Relaxed point defects in TaNbLi2O4 (Pm)

Each is one defect in a periodic cell, named by the atoms that it adds and removes. Nearby atoms may have rearranged, and its site needn't be the most stable one. Unless it was free, the lattice is the bulk crystal's, which may come from another functional.

One interstitial H atom (HLi20Nb10O40Ta10, charge +1), loosely relaxed in r2SCAN+rVV10:
81
Lattice="-7.1265 -2.8481 5.5814 -8.4468 -2.8481 -4.9437 1.9354 -8.5443 -5.3689" pbc="T T T"
O -5.691 -9.955 -8.825
Li -7.361 -9.641 -7.824
Li -4.962 -8.507 -7.592
H -7.363 -11.394 -7.547
O -6.913 -11.396 -6.625
O -6.748 -8.512 -6.506
O -4.18 -9.969 -6.285
O -4.172 -7.121 -6.263
O -9.38 -9.966 -6.048
Nb -0.826 -7.134 -5.221
Nb -6.015 -9.956 -5.074
Ta -3.074 -8.545 -5.129
Nb -6.014 -7.118 -5.036
Nb -6.019 -4.272 -5.031
Ta -8.291 -11.389 -4.919
Ta -8.26 -8.537 -4.934
Ta -8.254 -5.7 -4.937
Nb -11.213 -12.814 -4.818
Nb -11.209 -9.963 -4.823
O 0.376 -8.547 -4.007
O -4.863 -8.569 -3.93
O -4.85 -5.702 -3.926
O -10.038 -11.391 -3.698
O -2.438 -9.974 -3.671
O -10.03 -8.546 -3.722
O -2.442 -7.121 -3.67
O -10.034 -5.729 -3.729
O -2.427 -4.266 -3.68
O -7.609 -9.975 -3.488
O -7.614 -7.13 -3.473
O -7.622 -4.283 -3.456
O -12.819 -9.955 -3.261
Li -4.155 -9.974 -2.599
Li -4.147 -7.124 -2.588
Li -4.129 -4.273 -2.597
Li -9.294 -4.604 -2.457
Li -9.327 -9.979 -2.375
Li -1.786 -8.547 -2.411
Li -9.333 -7.198 -2.387
Li -1.792 -5.693 -2.406
Li -1.774 -2.838 -2.411
Li -6.774 -2.848 -2.295
Li -6.958 -11.391 -2.196
Li -6.959 -8.562 -2.2
Li -6.894 -5.729 -2.224
Li -12.159 -8.527 -1.99
Li -12.183 -5.696 -1.976
O -3.512 -8.545 -1.338
O -3.511 -5.692 -1.342
O -3.498 -2.837 -1.335
O -8.693 -11.393 -1.107
O -8.69 -8.565 -1.116
O -8.696 -5.737 -1.134
O -0.919 -4.269 -1.123
O -0.924 -1.414 -1.086
O -6.118 -9.975 -0.87
O -13.882 -8.534 -0.916
O -6.115 -7.117 -0.905
O -13.903 -5.695 -0.907
O -6.123 -4.26 -0.92
O -11.308 -7.122 -0.678
O -11.321 -4.275 -0.669
Nb -2.759 -4.273 0.115
Nb -2.758 -1.42 0.144
Ta -5.004 -8.531 0.221
Ta -5.009 -5.684 0.228
Ta -5.006 -2.841 0.23
Nb -7.954 -7.123 0.33
Nb -7.954 -4.285 0.295
Ta -10.197 -8.55 0.449
Ta -10.204 -5.7 0.445
Ta -15.385 -5.695 0.672
O -6.785 -8.512 1.43
O -6.798 -5.672 1.434
O -6.791 -2.85 1.41
O -11.979 -5.697 1.675
O -4.363 -4.265 1.686
O -9.548 -4.263 1.883
Li -6.082 -7.046 2.77
Li -6.087 -4.252 2.763
Li -11.249 -4.266 2.996

One interstitial H atom (HLi20Nb10O40Ta10, charge -1), loosely relaxed in r2SCAN+rVV10:
81
Lattice="-7.1265 -2.8481 5.5814 -8.4468 -2.8481 -4.9437 1.9354 -8.5443 -5.3689" pbc="T T T"
O -5.733 -9.892 -8.808
Li -7.42 -9.955 -7.755
Li -5.021 -8.525 -7.585
O -6.754 -11.389 -6.504
O -6.79 -8.557 -6.519
O -4.161 -9.963 -6.277
O -4.165 -7.125 -6.287
O -9.356 -9.97 -6.076
Nb -0.809 -7.116 -5.259
Nb -6.007 -9.939 -5.054
Ta -3.056 -8.549 -5.138
Nb -5.986 -7.158 -5.068
Nb -5.992 -4.402 -5.063
Ta -8.231 -11.398 -4.923
Nb -11.166 -9.946 -4.857
Ta -8.258 -8.548 -4.932
Ta -8.245 -5.719 -4.93
Nb -11.18 -12.688 -4.848
O 0.361 -8.542 -4.139
O -4.826 -8.557 -3.899
O -4.825 -5.716 -3.89
O -10.01 -11.374 -3.667
O -2.417 -9.97 -3.675
O -10.027 -8.544 -3.663
O -2.411 -7.12 -3.68
O -10.037 -5.719 -3.742
O -2.408 -4.28 -3.685
O -7.592 -9.972 -3.465
O -7.614 -7.145 -3.475
O -7.679 -4.345 -3.439
O -12.808 -9.945 -3.267
Li -4.14 -9.977 -2.605
Li -4.146 -7.115 -2.601
Li -4.127 -4.258 -2.61
Li -9.326 -9.969 -2.388
Li -1.761 -8.537 -2.432
Li -9.333 -7.133 -2.394
Li -1.767 -5.692 -2.427
Li -9.356 -4.29 -2.382
Li -1.759 -2.858 -2.416
Li -6.951 -11.392 -2.196
Li -6.949 -8.545 -2.212
Li -6.969 -5.719 -2.204
Li -6.994 -2.849 -2.174
Li -12.132 -8.55 -2.025
Li -12.173 -5.701 -1.968
O -3.54 -8.526 -1.372
O -3.52 -5.686 -1.369
O -3.484 -2.852 -1.343
O -8.679 -11.394 -1.134
O -8.688 -8.551 -1.141
O -8.694 -5.704 -1.148
O -0.918 -4.276 -1.135
O -0.894 -1.409 -1.099
O -6.088 -9.972 -0.887
O -13.919 -8.567 -0.947
O -6.119 -7.109 -0.926
O -13.881 -5.697 -0.887
O -6.106 -4.255 -0.922
O -11.288 -7.134 -0.713
O -11.28 -4.257 -0.713
Nb -2.747 -4.318 0.103
Nb -2.753 -1.424 0.111
Ta -4.992 -8.521 0.227
Ta -5.008 -5.689 0.211
Ta -4.983 -2.848 0.224
Nb -7.942 -7.128 0.314
Nb -7.946 -4.283 0.314
Ta -10.185 -8.546 0.437
Ta -10.189 -5.698 0.433
Ta -15.36 -5.697 0.681
H -13.71 -5.701 1.238
O -6.786 -8.532 1.45
O -6.78 -5.699 1.446
O -6.77 -2.851 1.419
O -11.895 -5.702 1.63
O -4.362 -4.27 1.684
O -9.526 -4.278 1.905
Li -6.087 -7.127 2.757
Li -6.076 -4.268 2.756
Li -11.247 -4.275 2.973

One interstitial H atom (HLi20Nb10O40Ta10, atomic moments summing to 1 μB), loosely relaxed in r2SCAN+rVV10:
81
Lattice="-7.1265 -2.8481 5.5814 -8.4468 -2.8481 -4.9437 1.9354 -8.5443 -5.3689" pbc="T T T"
O -5.736 -9.897 -8.81
Li -7.418 -9.953 -7.75
Li -5.024 -8.528 -7.576
O -6.758 -11.392 -6.506
O -6.774 -8.554 -6.509
O -4.166 -9.967 -6.279
O -4.164 -7.127 -6.279
O -9.357 -9.969 -6.069
Nb -0.819 -7.12 -5.26
Ta -3.058 -8.548 -5.143
Nb -5.998 -7.157 -5.055
Nb -5.982 -4.368 -5.056
Nb -6.001 -9.963 -5.049
Ta -8.239 -11.392 -4.93
Ta -8.259 -8.549 -4.931
Ta -8.247 -5.713 -4.925
Nb -11.17 -12.721 -4.844
Nb -11.187 -9.939 -4.847
O 0.357 -8.546 -4.146
O -4.828 -8.558 -3.915
O -4.826 -5.712 -3.919
O -10.017 -11.379 -3.7
O -2.415 -9.972 -3.681
O -10.028 -8.542 -3.694
O -2.414 -7.122 -3.683
O -10.035 -5.711 -3.735
O -2.407 -4.277 -3.688
O -7.6 -9.972 -3.47
O -7.613 -7.141 -3.474
O -7.674 -4.341 -3.44
O -12.808 -9.948 -3.266
Li -4.135 -9.976 -2.605
Li -4.141 -7.118 -2.603
Li -4.124 -4.262 -2.607
Li -9.326 -9.968 -2.391
Li -1.758 -8.538 -2.433
Li -9.331 -7.131 -2.393
Li -1.764 -5.691 -2.426
Li -9.353 -4.292 -2.378
Li -1.759 -2.855 -2.422
Li -6.956 -11.394 -2.205
Li -6.952 -8.547 -2.211
Li -6.969 -5.717 -2.202
Li -6.999 -2.85 -2.172
Li -12.127 -8.55 -2.021
Li -12.169 -5.701 -1.978
O -3.515 -8.536 -1.359
O -3.507 -5.686 -1.362
O -3.487 -2.848 -1.348
O -8.681 -11.396 -1.138
O -8.685 -8.55 -1.141
O -8.69 -5.702 -1.143
O -0.913 -4.276 -1.125
O -0.897 -1.414 -1.106
O -6.09 -9.975 -0.894
O -13.896 -8.559 -0.931
O -6.109 -7.114 -0.916
O -13.878 -5.699 -0.886
O -6.106 -4.262 -0.919
O -11.292 -7.134 -0.703
O -11.288 -4.262 -0.705
Nb -2.748 -4.286 0.105
Nb -2.754 -1.427 0.11
Ta -4.994 -8.525 0.229
Ta -5.007 -5.688 0.215
Ta -4.993 -2.848 0.221
Nb -7.944 -7.123 0.316
Nb -7.94 -4.277 0.316
Ta -10.176 -8.549 0.435
Ta -10.185 -5.697 0.434
Ta -15.393 -5.697 0.67
H -13.745 -5.698 1.263
O -6.782 -8.537 1.432
O -6.775 -5.697 1.436
O -6.768 -2.852 1.428
O -11.899 -5.7 1.635
O -4.358 -4.27 1.682
O -9.528 -4.273 1.897
Li -6.082 -7.123 2.76
Li -6.071 -4.271 2.761
Li -11.245 -4.277 2.974
